Relaxed structures from a DFT study of a free-standing (111) film of 4 cation layers cut from polar orthorhombic (Pca21) HfO2; polar axis c, with 1 × (F⁻ added on the positive face and O replaced by F on the negative face) per 45 Å² cell

They can include metastable forms, forms that only their symmetry keeps from distorting, and reference structures, such as a clean host or a free molecule. Many lattices were held, and may come from another functional. Learned potentials proposed many of the starting structures, and made any amorphous part.

A film (2 F, 16 Hf and 31 O atoms), relaxed in r2SCAN+rVV10:
49
Lattice="7.1084 0 0 3.5377 6.319 0 0 0 25.6" pbc="T T F"
F 6.168 4.523 6.991
O 0.871 0.173 7.681
O 8.708 5.742 7.703
O 3.602 2.551 7.864
Hf 3.453 4.902 8.404
Hf 5.162 1.33 8.613
Hf 1.802 1.663 8.582
O 6.878 2.489 8.558
Hf 7.137 4.603 8.667
O 3.334 0.287 9.252
O 8.986 3.709 9.375
O 5.079 4.526 9.56
O 6.337 0.003 9.85
O 4.611 2.023 10.536
O 1.562 1.405 10.605
O 7.189 4.606 10.925
Hf 3.44 0.44 11.373
Hf 8.757 3.341 11.524
Hf 5.319 3.703 11.455
Hf 7.109 0.235 11.682
O 3.332 4.448 11.729
O 6.898 2.288 12.165
O 5.407 5.74 12.343
O 5.115 0.168 12.472
O 2.828 1.997 12.699
O 8.161 4.006 13.488
O 5.129 3.427 13.574
O 7.178 0.291 13.899
Hf 6.968 2.461 14.281
Hf 8.863 5.664 14.412
Hf 5.171 5.347 14.538
O 3.336 0.133 14.623
Hf 3.542 2.257 14.569
O 3.321 4.269 15.133
O 5.385 1.434 15.256
O 1.562 2.103 15.37
O 6.422 4.003 15.669
O 8.665 5.468 16.477
O 4.543 6.024 16.463
O 3.619 2.324 16.822
Hf 5.113 0.979 17.322
Hf 1.722 1.45 17.298
Hf 3.394 4.415 17.316
O 6.831 2.024 17.617
Hf 6.934 4.296 17.571
O 3.282 0.11 18.047
O 8.799 3.454 18.1
O 5.091 4.073 18.293
F 9.815 5.981 18.609

A film (2 F, 16 Hf and 31 O atoms), relaxed in r2SCAN+rVV10:
49
Lattice="7.1084 0 0 3.5377 6.319 0 0 0 25.5" pbc="T T F"
F 8.304 3.31 7.011
O 0.966 0.11 7.519
O 8.703 5.792 7.608
O 3.652 2.603 7.789
Hf 3.436 4.911 8.306
Hf 1.753 1.746 8.35
Hf 5.102 1.35 8.554
O 6.775 2.509 8.639
Hf 7.28 4.55 8.639
O 3.327 0.267 9.118
O 9.044 3.749 9.378
O 5.13 4.506 9.367
O 9.9 6.318 9.731
O 1.561 1.424 10.449
O 4.555 2.036 10.463
O 7.213 4.618 10.786
Hf 3.416 0.447 11.237
Hf 5.327 3.714 11.313
Hf 8.784 3.322 11.442
Hf 7.118 0.253 11.558
O 3.357 4.456 11.622
O 6.895 2.301 12.04
O 5.413 5.736 12.211
O 5.111 0.169 12.341
O 2.8 1.982 12.602
O 5.127 3.424 13.444
O 8.151 4.015 13.376
O 7.183 0.301 13.773
Hf 6.963 2.466 14.161
Hf 8.862 5.676 14.284
Hf 5.168 5.346 14.415
O 3.333 0.134 14.508
Hf 3.543 2.26 14.459
O 3.32 4.274 15.008
O 5.386 1.434 15.137
O 1.558 2.113 15.256
O 6.409 4.002 15.551
O 4.538 6.028 16.34
O 8.662 5.468 16.353
O 3.618 2.326 16.702
Hf 5.11 0.976 17.203
Hf 1.717 1.452 17.178
Hf 3.391 4.418 17.194
O 6.827 2.025 17.502
Hf 6.93 4.297 17.451
O 3.28 0.112 17.927
O 8.797 3.456 17.98
O 5.087 4.079 18.173
F 9.812 5.981 18.489
